Relaxed structures from a DFT study of perovskite SrHfO3; (001) film at +3% biaxial strain

They can include metastable forms, forms that only their symmetry keeps from distorting, and reference structures, such as a clean host or a free molecule. Many lattices were held, and may come from another functional. Learned potentials proposed many of the starting structures, and made any amorphous part.

A crystal, started in the perovskite structure (SrHfO3), loosely relaxed in PBEsol while clamped as a (001) film:
{"group": "P2_1/m", "cell": {"a": 5.775, "b": 8.387, "c": 5.824, "beta": 92.61}, "sites": [["Hf", "2b", 0.5, 0, 0], ["Hf", "2c", 0, 0, 0.5], ["O", "2e", 0.0624, 0.25, 0.5282], ["O", "2e", 0.4354, 0.25, 0.0025], ["O", "4f", 0.2143, 0.5425, 0.7853], ["O", "4f", 0.285, 0.5267, 0.2849], ["Sr", "2e", 0.0074, 0.75, 0.0253], ["Sr", "2e", 0.4949, 0.75, 0.5279]]}

A crystal, started in the perovskite structure (SrHfO3), loosely relaxed in PBEsol while clamped as a (001) film:
{"group": "Ima2", "cell": {"a": 8.003, "b": 5.931, "c": 5.931}, "sites": [["Hf", "4a", 0, 0, 0.2476], ["O", "4b", 0.25, 0.5812, 0.7487], ["O", "8c", 0.0418, 0.2499, 0.9979], ["Sr", "4b", 0.25, 0.0086, 0.7471]]}

A crystal, started in the perovskite structure (SrHfO3), relaxed in PBEsol while clamped as a (001) film:
{"group": "Pnma", "cell": {"a": 5.931, "b": 8.004, "c": 5.931}, "sites": [["Hf", "4b", 0, 0, 0.5], ["O", "4c", 0.0161, 0.25, 0.4214], ["O", "8d", 0.2288, 0.0399, 0.7707], ["Sr", "4c", 0.0242, 0.75, 0.0066]]}

A crystal, started in the perovskite structure (SrHfO3), relaxed in r2SCAN+rVV10 while clamped as a (001) film:
{"group": "Pnma", "cell": {"a": 5.936, "b": 8.013, "c": 5.936}, "sites": [["Hf", "4b", 0, 0, 0.5], ["O", "4c", 0.0131, 0.25, 0.4243], ["O", "8d", 0.2313, 0.0382, 0.7683], ["Sr", "4c", 0.0201, 0.75, 0.0054]]}

A crystal, started in the perovskite structure (SrHfO3), relaxed in LDA while clamped as a (001) film:
{"group": "Pnma", "cell": {"a": 5.88, "b": 7.931, "c": 5.88}, "sites": [["Hf", "4b", 0, 0, 0.5], ["O", "4c", 0.0184, 0.25, 0.4182], ["O", "8d", 0.2268, 0.0414, 0.7726], ["Sr", "4c", 0.027, 0.75, 0.007]]}
